Relaxed surfaces of BaBeO2 (I-42d)

Miller indices refer to the conventional cell with roughly a = 5.3 Å, c = 7.6 Å. A slab's termination, or an adsorbate's site, needn't be the most stable one. Unless it was free, the lattice is the bulk crystal's, which may come from another functional.

A (213) slab (28 Ba, 28 Be and 56 O atoms), relaxed in r2SCAN with the first 46 atoms held:
112
Lattice="10.3535 0 0 -2.4257 11.6124 0 0 0 27.5531" pbc="T T F"
Ba 2.263 4.37 11.678
Ba 7.44 4.37 11.678
O 2.081 9.553 11.789
O 7.258 9.553 11.789
O 1.232 6.832 11.987
O 6.408 6.832 11.987
Be -0.325 6.209 12.098
Be 4.851 6.209 12.098
O -1.357 7.536 12.147
O 3.82 7.536 12.147
O 1.919 0.916 12.468
O 7.095 0.916 12.468
Be 2.263 8.049 12.517
Be 7.44 8.049 12.517
Ba -0.325 9.888 12.937
Ba 4.851 9.888 12.937
Ba 4.689 0.116 13.357
Ba 9.865 0.116 13.357
O -0.67 5.299 13.468
O 4.507 5.299 13.468
O 3.657 2.578 13.666
O 8.834 2.578 13.666
Be 2.1 1.955 13.777
Be 7.277 1.955 13.777
O 1.069 3.282 13.826
O 6.246 3.282 13.826
O 1.919 8.275 14.147
O 7.095 8.275 14.147
Be -0.488 3.795 14.196
Be 4.689 3.795 14.196
Ba 2.1 5.635 14.616
Ba 7.277 5.635 14.616
Ba -0.488 7.474 15.036
Ba 4.689 7.474 15.036
O 1.756 1.045 15.147
O 6.933 1.045 15.147
O -1.519 9.937 15.345
O 3.657 9.937 15.345
Be 2.1 9.314 15.456
Be 7.277 9.314 15.456
O 1.069 10.64 15.505
O 6.246 10.64 15.505
O -0.832 4.021 15.826
O 4.344 4.021 15.826
Be -0.488 11.153 15.875
Be 4.689 11.153 15.875
Ba 8.143 5.218 7.497
Ba 2.857 5.326 7.527
O 3.259 2.86 7.709
O 8.349 2.704 7.839
O 0.087 6.065 8.184
O 5.138 6.172 8.224
Ba -0.776 10.95 8.254
Ba 5.777 11.587 8.308
Ba 4.74 0.856 8.445
Be 2.206 2.767 8.796
Be 7.319 2.853 8.929
O 7.431 9.868 8.931
O 1.607 10.129 8.937
O 1.423 4.038 9.243
O 6.638 4.211 9.215
Be 0.281 5.096 9.352
Be 5.424 5.185 9.352
O 2 1.55 9.689
O 6.94 1.746 9.901
Ba 0.226 8.108 10.027
Ba 5.393 8.195 9.999
O 4.051 10.809 10.294
Be 7.663 10.416 10.51
Be 2.374 10.471 10.486
O 9.02 0.197 10.616
O -1.041 10.791 10.594
O -0.484 5.13 10.697
O 4.678 5.157 10.715
O 4.001 0.336 10.83
Be 2.352 0.5 10.938
Be 7.34 0.5 10.917
Ba -0.184 2.349 10.924
Ba 4.936 2.577 11.397
Ba 3.873 1.687 16.211
Ba 9.984 1.656 16.158
Ba 6.931 3.127 16.565
O 1.791 8.398 16.814
O 6.847 8.393 16.758
O 8.506 6.247 17.006
Be -0.71 5.048 17.069
Be 4.53 5.025 17.098
O 0.71 5.909 17.09
O 5.947 5.86 17.109
O 3.349 6.157 17.064
Be 1.974 6.943 17.483
Be 7.137 6.994 17.451
O -0.64 11.505 17.577
O 4.59 11.093 17.728
Ba 7.119 10.483 18.039
Ba 1.976 10.577 18.036
Be 7.019 0.885 18.381
Be 1.797 1.184 18.475
O 5.685 1.625 18.521
O 8.308 1.724 18.503
O 4.606 4.079 18.577
O 9.385 4.218 18.603
Ba 4.509 7.768 18.596
O 0.532 2.012 18.715
Ba -0.501 7.539 18.739
O 3.124 1.867 18.839
Be 4.499 2.544 18.83
Be 9.503 2.668 18.776
Ba 1.915 4.4 18.881
O 1.993 7.146 19.163
O 7.123 7.281 19.165
Ba 6.994 4.877 19.433
